Relaxed structures: amorphous Ge29Sn8Se42S21

A learned potential made each cell by melting and quenching, and DFT then relaxed it at 0 K.

A cell of the glass, with its volume free (29 Ge, 21 S, 42 Se and 8 Sn atoms), relaxed in r2SCAN+rVV10:
100
Lattice="14.4373 0 0 0 14.4373 0 0 0 14.4373" pbc="T T T"
Se 10.723 3.512 0.024
Se 6.581 11.913 0.05
Ge 3.367 4.404 0.079
S 13.792 5.685 0.276
Se 2.972 13.961 0.457
Se 10.343 10.846 0.901
Se 3.801 9.219 0.998
Ge 0.968 12.809 1.025
Se 13.361 13.855 1.127
Se 4.578 2.789 1.289
S 2.246 5.994 1.254
S 0.928 2.651 1.481
Ge 8.218 13.485 1.657
Se 10.096 0.66 1.897
Ge 2.686 1.407 1.86
Ge 10.444 4.338 2.27
Ge 13.437 6.439 2.381
Se 11.047 6.593 2.609
S 14.009 8.541 2.618
Se 6.546 0.557 2.85
Se 8.195 4.081 2.87
Sn 9.072 9.613 3.006
Se 1.245 11.57 3.026
S 4.854 12.111 2.989
Ge 8.499 1.727 3.215
S 11.826 3.088 3.495
Se 8.516 12.142 3.903
Ge 3.004 12.81 4.039
Se 0.077 5.158 4.087
Ge 2.503 5.905 4.11
Se 2.737 0.731 4.153
Ge 6.309 11.802 4.66
Se 2.146 8.358 4.986
Se 10.815 9.349 5.146
Sn 13.667 8.073 5.216
S 9.108 1.371 5.385
Ge 10.743 2.867 5.432
Se 6.041 9.527 5.362
S 11.496 13.129 5.621
S 2.69 12.096 6.136
Se 9.842 4.886 6.332
Se 14.212 10.666 6.257
S 6.158 13.341 6.285
Ge 11.86 11.052 6.381
Se 12.602 2.118 6.702
Se 2.462 5.195 6.814
S 6.323 5.419 7.09
Ge 2.329 7.585 7.201
Se 4.405 2.168 7.326
Ge 7.821 3.483 7.388
Ge 4.541 12.296 7.386
Ge 12.087 14.342 7.393
Ge 5.429 9.999 7.609
Ge 4.519 4.471 7.889
Se 14.251 13.742 8.151
Se 0.322 7.434 8.502
S 11.59 10.801 8.588
Sn 11.339 4.607 8.743
Se 3.973 8.439 8.688
Se 7.555 9.957 8.691
Sn 13.855 9.87 8.84
S 10.377 14.085 8.804
Ge 8.224 6.705 8.945
Se 10.843 7.33 9.098
Se 1.221 3.237 9.224
Ge 5.058 0.99 9.295
Se 7.347 0.693 9.401
Se 3.864 13.378 9.366
Se 8.789 4.205 9.73
Sn 0.084 1.098 9.942
S 4.306 5.097 10.031
Se 1.283 11.173 10.071
S 12.397 1.937 10.713
Ge 2.973 3.481 10.812
Ge 11.203 0.061 10.854
Ge 7.186 9.361 10.982
Se 7.467 7.047 11.213
S 4.277 1.729 11.269
Ge 11.665 7.242 11.291
Se 12.97 9.19 11.403
Sn 7.695 2.22 11.561
S 12.681 5.242 11.59
Se 4.948 9.808 11.665
S 8.912 10.552 11.833
Ge 0.137 12.413 11.76
Se 12.209 12.573 11.906
Se 1.226 0.096 12.011
Se 1.845 7.776 12.322
Se 9.597 0.52 12.453
Se 1.78 3.793 12.81
S 10.546 7.236 13.246
S 4.834 5.848 13.586
Se 1.169 11.239 13.6
Ge 11.813 5.444 13.67
Sn 14.24 8.654 13.806
Ge 5.548 9.828 13.977
Ge 8.463 10.45 14.027
Sn 13.835 1.61 14.103
Ge 3.218 7.332 14.129
S 7.349 8.526 14.42

A cell of the glass, with its volume free (29 Ge, 21 S, 42 Se and 8 Sn atoms), relaxed in r2SCAN+rVV10:
100
Lattice="14.244 0 0 0 14.244 0 0 0 14.244" pbc="T T T"
S 2.532 12.313 0.004
Se 8.998 0.37 0.295
S 3.592 8.083 0.264
Ge 2.965 0.215 0.554
Ge 2.128 6.346 0.596
Se 6.87 11.259 0.711
Sn 5.958 5.754 0.861
Se 5.239 0.682 1.084
S 10.399 3.571 1.132
Se 10.639 11.137 1.057
S 12.686 13.937 1.09
Se 0.95 9.426 1.498
Ge 13.844 1.519 1.615
Sn 12.704 4.905 1.712
Ge 10.654 0.08 2
S 6.88 3.82 1.951
Ge 5.916 12.877 2.103
Se 1.766 1.013 2.442
Ge 8.962 4.447 2.496
S 1.461 5.482 2.461
Se 9.297 6.82 2.53
Se 5.549 7.623 2.504
Ge 13.429 10.48 2.93
S 4.147 11.898 3.12
Se 10.144 12.269 3.069
Se 13.022 2.645 3.595
Se 12.766 8.108 3.703
Ge 10.761 1.774 3.785
Ge 7.447 7.349 3.9
Se 7.114 13.467 4.113
Sn 1.123 7.4 4.393
S 1.022 10.701 4.493
Se 9.285 3.409 4.602
Se 3.908 4.296 4.687
Se 7.687 9.547 4.836
Ge 4.905 13.094 4.862
S 14.098 5.264 5.183
Ge 5.527 2.217 5.35
S 3.726 0.565 5.447
S 4.188 8.011 5.507
Se 14.132 13.95 5.454
S 7.27 5.886 5.577
Se 10.326 0.352 5.699
Sn 1.438 3.358 5.8
Ge 5.039 5.937 5.925
Ge 12.463 8.594 6.028
Se 11.832 10.894 6.103
Ge 14.087 11.666 6.08
Ge 5.837 9.286 6.307
Se 4.671 11.407 6.744
Ge 12.385 0.517 6.803
Se 10.87 7.163 6.92
S 12.803 2.68 7.173
Se 0.243 8.14 7.184
Ge 13.425 5.883 7.524
Se 5.319 2.013 7.815
S 0.959 11.341 7.987
Se 4.686 5.929 8.216
Se 1.567 4.431 8.331
Sn 9.894 9.277 8.531
Se 8.022 12.679 8.462
Se 6.269 8.941 8.623
Ge 6.151 11.321 8.786
Se 11.871 13.656 8.814
Ge 0.089 2.676 8.862
Se 1.592 0.877 8.981
Ge 5.863 3.97 8.959
Sn 0.03 13.121 9.334
Se 7.961 4.742 9.563
S 12.062 10.09 9.659
Ge 11.517 4.916 9.919
Se 9.309 1.264 10.368
Se 13.316 6.587 10.53
S 2.953 12.292 10.456
S 13.288 3.264 10.706
Se 9.636 7.612 10.688
Ge 8.203 13.496 10.732
Se 4.628 3.317 10.919
Se 3.182 6.806 10.974
Ge 11.836 8.352 10.965
Ge 5.043 11.807 10.963
S 14.036 12.784 11.736
Se 9.356 11.723 11.847
Se 6.073 13.777 11.789
Sn 8.09 3.311 11.857
S 1.33 9.719 12.044
Ge 4.656 5.339 12.069
Se 10.597 4.361 12.227
S 5.197 9.896 12.154
Sn 11.696 1.849 12.311
Ge 1.923 13.145 12.274
Ge 3.275 8.707 12.376
Se 2.376 1.185 12.707
Se 6.754 6.289 12.727
Se 12.056 8.968 13.312
S 0.451 6.452 13.4
Ge 0.103 8.69 13.679
Ge 8.884 12.255 14.116
Se 13.798 3.138 14.167
Se 3.748 4.525 14.204

A cell of the glass, with its volume free (29 Ge, 21 S, 42 Se and 8 Sn atoms), relaxed in r2SCAN+rVV10:
100
Lattice="14.3181 0 0 0 14.3181 0 0 0 14.3181" pbc="T T T"
Ge 10.62 6.495 0.16
Ge 0.967 11.065 0.277
Ge 8.931 11.048 0.411
S 0.708 1.218 0.503
S 10.053 4.371 0.756
Se 14.066 9.046 0.771
Ge 3.989 11.742 0.799
Se 3.046 4.138 1.318
Se 13.466 4.24 1.272
S 11.2 11.103 1.353
S 8.3 13.169 1.518
Se 6.572 2.378 1.666
Se 5.687 10.317 1.742
Ge 1.109 2.948 1.884
Se 2.032 12.053 2.155
Se 11.134 1.577 2.315
Se 11.157 7.268 2.323
Ge 12.338 9.42 2.641
Ge 4.955 3.778 2.743
S 5.575 5.931 2.848
Ge 6.938 11.986 2.869
S 2.006 7.506 2.969
Sn 10.215 12.849 3.42
Ge 6.376 1.19 3.713
Se 5.285 13.412 3.707
Ge 12.899 1.491 3.932
S 13.44 13.655 3.873
Ge 3.781 6.729 3.987
S 8.656 4.085 4.081
Se 0.658 2.675 4.178
S 8.439 11.003 4.226
Ge 9.921 2.283 4.265
Se 4.826 2.623 4.811
Sn 0.553 6.295 4.759
Se 8.367 0.592 4.955
Se 4.642 8.602 5.238
Se 2.534 13.644 5.289
Se 2.892 5.057 5.425
Ge 7.148 8.105 5.439
S 11.677 2.256 5.661
Se 10.982 6.341 5.716
Ge 0.264 13.394 5.787
Ge 8.996 5.072 6.082
S 14.091 11.277 6.215
Se 10.668 13.183 6.63
Se 6.951 5.968 6.768
Se 1.122 8.062 7.011
Sn 9.01 11.136 7.037
S 5.562 13.225 7.23
Se 11.043 9.6 7.306
Se 13.878 0.589 7.459
Sn 3.839 7.171 7.526
Se 7.116 9.529 7.545
Ge 12.26 11.593 7.454
Ge 3.459 13.743 7.474
Ge 11.639 5.231 7.705
Se 13.893 4.366 7.755
Se 9.798 3.725 7.893
Se 3.348 1.71 8.192
Sn 14.265 6.721 8.815
Se 2.282 12.332 8.993
Sn 5.726 11.747 9.3
Ge 0.272 13.607 9.324
Se 11.81 6.828 9.434
Se 8.441 12.522 9.363
Se 6.543 3.006 9.514
Se 3.776 9.177 9.458
Se 12.911 11.951 9.724
Ge 4.752 1.567 10.129
Se 3.709 5.31 10.236
Ge 1.413 2.633 10.431
S 7.046 6.844 10.466
S 9.77 9.118 10.694
Ge 3.101 7.547 10.923
S 0.216 0.682 11.018
S 5.472 13.966 10.955
Se 0.714 7.623 11.154
Ge 8.778 11.065 11.199
Se 9.604 4.552 11.371
Ge 7.556 3.367 11.622
Ge 5.434 5.963 11.757
Ge 8.064 8.263 11.863
Se 3.427 2.132 12.022
S 6.886 10.2 12.078
S 0.196 3.932 12.158
Ge 3.394 13.788 12.298
Se 9.943 12.356 12.776
Se 8.301 1.554 12.931
S 12.114 6.588 12.887
S 4.25 7.493 12.875
Se 11.767 1.497 13.056
S 6.181 4.387 13.089
Ge 10.079 3.141 13.218
Sn 12.133 10.342 13.256
Se 13.885 12.373 13.275
Se 2.934 10.466 13.385
Ge 13.667 2.668 13.756
Sn 0.231 6.235 13.751
Se 8.542 7.678 14.099
Se 4.887 13.727 14.301

A cell of the glass, with its volume free (29 Ge, 21 S, 42 Se and 8 Sn atoms), relaxed in r2SCAN+rVV10:
100
Lattice="14.2278 0 0 0 14.2278 0 0 0 14.2278" pbc="T T T"
Ge 14.176 2.487 0.105
Se 0.068 6.386 0.066
Ge 7.022 7.291 0.533
Se 8.703 1.717 0.55
S 3.569 5.584 0.775
S 12.17 3.044 0.876
Ge 0.247 8.61 0.85
Ge 3.335 3.358 0.963
Se 8.69 9.005 1.058
Se 12.354 9.482 1.129
Se 1.386 11.893 1.529
Sn 3.152 14.147 1.884
Se 1.24 2.908 2.046
Sn 12.833 12.009 1.966
Se 5.229 2.969 2.356
Se 5.102 12.375 2.353
Ge 4.949 5.344 2.516
S 6.626 6.758 2.686
S 1.576 8.443 2.668
Ge 9.414 1.974 2.817
Se 11.569 0.897 3.158
Se 8.74 4.141 3.294
Se 9.985 11.488 3.336
Ge 1.45 10.55 3.47
Sn 13.571 6.322 4.312
S 6.811 9.774 4.274
Se 9.878 7.708 4.429
Se 13.465 10.715 4.425
Ge 10.309 13.585 4.438
Se 2.712 0.136 4.528
Se 8.257 0.587 4.455
Se 3.657 5.896 4.46
Ge 4.149 12.54 4.462
Ge 8.974 9.857 4.877
S 3.003 10.644 5.037
Se 11.439 4.623 5.539
Se 0.963 4.683 5.674
S 5.768 2.845 5.946
Sn 8.554 3.507 5.921
Ge 5.027 4.988 6.127
Se 7.077 6.238 6.146
S 5.711 12.84 6.076
Ge 6.471 10.775 6.233
Ge 11.035 6.875 6.404
S 13.603 1.758 6.467
S 13.05 7.661 6.495
Ge 13.855 11.998 6.634
Se 11.331 12.949 6.553
Ge 13.381 3.966 6.956
Se 8.685 10.58 7.106
S 4.996 9.559 7.384
Ge 12.103 0.716 7.719
Se 1.584 8.638 7.955
Se 3.907 4.652 8.207
Ge 5.593 2.963 8.265
Se 12.571 10.358 8.377
Se 10.37 1.943 8.556
Se 10.137 6.99 8.581
S 2.941 12.489 8.579
Sn 7.701 6.172 8.667
Se 5.765 0.701 8.873
S 13.28 4.701 8.982
Ge 4.506 10.918 9.103
Ge 3.52 7.744 9.284
Se 13.542 13.86 9.327
Se 7.562 3.697 9.391
S 6.494 11.908 9.519
Ge 0.291 9.478 9.695
Ge 3.77 14.112 9.87
S 2.301 1.566 10.045
Ge 12.196 12.045 10.104
Se 9.885 12.484 10.086
Se 6.521 7.653 10.247
Sn 12.373 2.717 10.379
S 3.79 9.657 10.741
Se 13.277 7.698 10.815
Se 2.623 6.216 11.145
Ge 1.075 11.237 11.46
Ge 6.322 12.647 11.635
Se 9.707 9.069 11.685
Se 7.639 0.373 11.907
Se 10.483 4.056 11.901
S 4.193 13.299 11.922
Sn 5.575 5.845 12.057
Ge 2.02 1.903 12.232
Ge 0.87 7.333 12.239
Se 12.899 11.349 12.193
Ge 9.695 13.468 12.226
Se 0.608 3.803 12.454
S 11.474 0.526 12.605
S 6.458 10.968 13.059
Se 1.687 9.4 13.242
S 3.94 2.334 13.279
Ge 8.622 10.342 13.272
Se 0.577 0.372 13.372
Ge 10.631 2.398 13.547
Se 8.129 5.606 13.605
Sn 10.41 7.273 13.584
Se 5.176 8.039 13.624
S 9.749 12.132 14.008

A cell of the glass, with its volume free (29 Ge, 21 S, 42 Se and 8 Sn atoms), relaxed in r2SCAN+rVV10:
100
Lattice="14.0618 0 0 0 14.0618 0 0 0 14.0618" pbc="T T T"
Se 13.621 2.436 0.006
Ge 12.098 6.745 0.052
Ge 4.154 10.076 0.263
S 5.034 12.117 0.361
Se 1.786 9.864 0.529
Se 2.799 3.895 0.74
S 12.188 8.86 0.711
Ge 2.049 7.272 0.822
Ge 1.374 2.107 1.514
Se 7.889 3.801 1.495
Ge 10.086 13.337 1.524
Se 11.679 5.057 1.616
Se 2.062 13.89 1.633
S 7.912 13.978 1.585
Se 5.054 8.485 1.844
S 8.588 7.487 2.001
S 11.167 1.188 2.119
Ge 9.405 5.47 2.268
Sn 8.91 1.822 2.75
Ge 12.92 8.808 2.824
Se 10.206 11.512 2.935
Se 0.755 7.34 3.014
Ge 1.906 9.827 3.205
Se 13.742 10.908 3.395
Se 4.821 12.033 3.502
Se 3.481 5.386 3.663
Se 0.928 2.428 3.808
Ge 5.446 9.791 3.81
S 4.921 1.881 3.853
S 11.09 8.392 4.031
Ge 3.142 3.135 4.428
Sn 8.03 12.471 4.428
Se 9.421 4.945 4.55
S 7.425 9.367 4.662
S 8.778 1.039 5.031
Ge 10.939 6.586 5.394
Se 13.205 5.823 5.589
Ge 3.951 6.655 5.649
Se 4.075 9.158 5.784
Ge 4.473 11.964 5.944
Se 2.129 12.706 5.872
Sn 11.255 1.475 5.967
Ge 5.322 1.714 6.1
S 6.073 6.233 6.162
Sn 11.267 10.373 6.56
Se 3.139 2.627 6.729
Se 0.612 9.285 6.685
S 5.773 13.682 6.725
Ge 6.504 8.506 6.817
Se 9.632 7.897 6.942
S 12.064 13.237 7.027
Se 6.985 2.942 7.101
Se 8.805 11.699 7.188
Se 2.35 5.824 7.333
Se 10.474 4.533 7.64
Ge 12.81 4.786 7.689
Ge 1.748 11.244 7.653
Se 13.616 2.557 8.1
Ge 1.021 7.555 8.286
Ge 10.238 13.233 8.273
S 9.948 1.45 8.416
Sn 5.19 4.534 8.501
Se 3.855 10.937 8.805
Ge 10.162 6.529 9.102
S 0.394 12.162 9.124
S 13.498 6.234 9.243
Se 11.828 9.444 9.23
Se 3.804 0.836 9.447
Se 7.917 5.378 9.555
Se 4.617 7.24 9.565
Ge 11.838 2.132 9.669
Ge 13.847 10.27 10.162
Se 1.543 8.647 10.321
Se 7.854 9.05 10.424
S 9.838 12.435 10.366
Ge 3.933 12.714 10.379
Ge 6.579 7.03 10.679
S 12.541 0.483 10.981
Se 11.497 3.988 11.042
Se 6.248 12.547 10.956
S 1.828 3.321 11.162
Se 5.635 3.693 11.271
Ge 3.869 2.226 11.404
Sn 10.802 10.228 11.713
Ge 6.491 10.384 11.889
Ge 10.55 14.015 11.887
Se 2.155 12.607 11.974
Sn 8.94 3.926 12.061
Se 8.679 1.25 12.188
S 4.527 9.342 12.246
Se 13.312 10.938 12.293
Se 10.483 7.017 12.375
Se 6.491 6.379 12.991
Se 0.229 6.344 13.062
Ge 1.094 3.971 13.154
S 4.593 1.218 13.271
Sn 8.373 7.916 13.695
S 11.091 12.719 13.666
Ge 3.378 13.496 13.762
Se 7.847 10.436 13.866

A cell of the glass, with its volume free (29 Ge, 21 S, 42 Se and 8 Sn atoms), relaxed in r2SCAN+rVV10:
100
Lattice="14.1585 0 0 0 14.1585 0 0 0 14.1585" pbc="T T T"
Ge 6.864 13.507 0.338
Se 9.067 0.356 0.37
Sn 13.134 1.75 0.444
Ge 8.501 10.159 0.928
Se 13.342 4.389 0.972
Se 2.974 12.48 0.965
Ge 9.399 2.618 1.325
Se 2.456 7.813 1.528
Se 13.78 10.605 1.542
Sn 2.315 3.576 1.605
Ge 6.051 3.824 1.78
S 6.767 9.232 2.02
Se 9.607 6.759 2.092
Se 4.563 2.128 2.197
Se 10.072 11.291 2.177
Se 5.434 6.08 2.293
Se 11.287 2.018 2.502
Se 1.061 1.325 2.641
Se 6.349 13.276 2.565
S 7.972 3.346 2.843
Ge 7.536 7.227 2.824
Ge 0.882 8.971 2.816
Sn 9.043 13.586 3.133
Se 13.38 7.592 3.75
Ge 0.521 12.085 3.709
Sn 4.767 11.041 4.073
S 1.874 10.212 4.337
Se 3.598 13.476 4.58
Ge 1.174 2.078 4.83
Se 10.823 5.302 4.943
Se 12.678 11.479 5.048
S 0.003 4.016 5.054
S 10.202 9.064 5.088
Se 7.248 7.083 5.211
S 3.187 3.034 5.302
Ge 12.434 9.16 5.297
Se 6.462 1.638 5.366
Se 2.817 6.814 5.596
S 10.195 1.738 5.755
Ge 9.531 7.086 5.836
Se 6.966 12.06 5.802
Ge 1.874 4.698 6.019
S 4.583 9.308 6.222
Se 0.591 0.582 6.601
Ge 10.607 3.736 6.718
Ge 2.623 13.487 6.667
Ge 8.277 1.943 6.848
Ge 6.164 13.996 6.89
Se 13.145 8.296 7.418
Sn 6.91 9.781 7.534
S 1.865 11.573 7.55
S 8.616 3.935 7.789
Ge 3.242 6.809 7.933
Sn 4.719 3.352 7.981
Ge 3.573 10.202 7.984
S 10.383 10.793 8.015
Se 12.485 3.397 8.128
S 11.341 13.908 8.139
Se 4.227 0.235 8.243
Se 9.499 7.054 8.217
Se 5.58 6.43 8.325
S 7.706 0.449 8.428
Se 2.068 4.747 8.449
Ge 11.131 8.738 8.568
S 2.447 8.534 9.068
S 5.24 10.973 9.171
Ge 11.878 1.486 9.432
Ge 11.445 12.119 9.459
Se 13.668 11.444 9.798
Se 13.941 1.333 10.634
Se 7.851 9.507 10.563
Se 4.793 3.478 10.687
Ge 5.576 5.711 10.651
S 11.617 8.56 10.73
Se 10.056 1.783 10.872
Sn 7.585 12.126 10.983
Se 2.636 13.08 11.076
Ge 0.287 13.222 11.145
Se 12.325 4.774 11.328
S 7.752 5.582 11.27
Se 10.372 12.137 11.636
Ge 9.909 9.665 11.68
Ge 7.588 3.305 12.111
Se 4.832 7.303 12.161
Se 1.702 5.995 12.396
Ge 11.428 2.901 12.59
S 1.885 9.856 12.563
Se 5.681 0.488 12.801
Ge 13.594 5.568 13.134
Sn 3.167 0.14 13.311
Se 1.94 2.322 13.347
S 13.811 12.85 13.265
Ge 6.795 6.442 13.532
Ge 1.259 7.965 13.612
S 7.185 11.442 13.588
S 5.952 4.137 13.701
Se 9.569 4.184 13.702
Se 9.736 8.561 13.804
Se 13.089 7.804 13.87
Ge 1.168 11.379 14.033
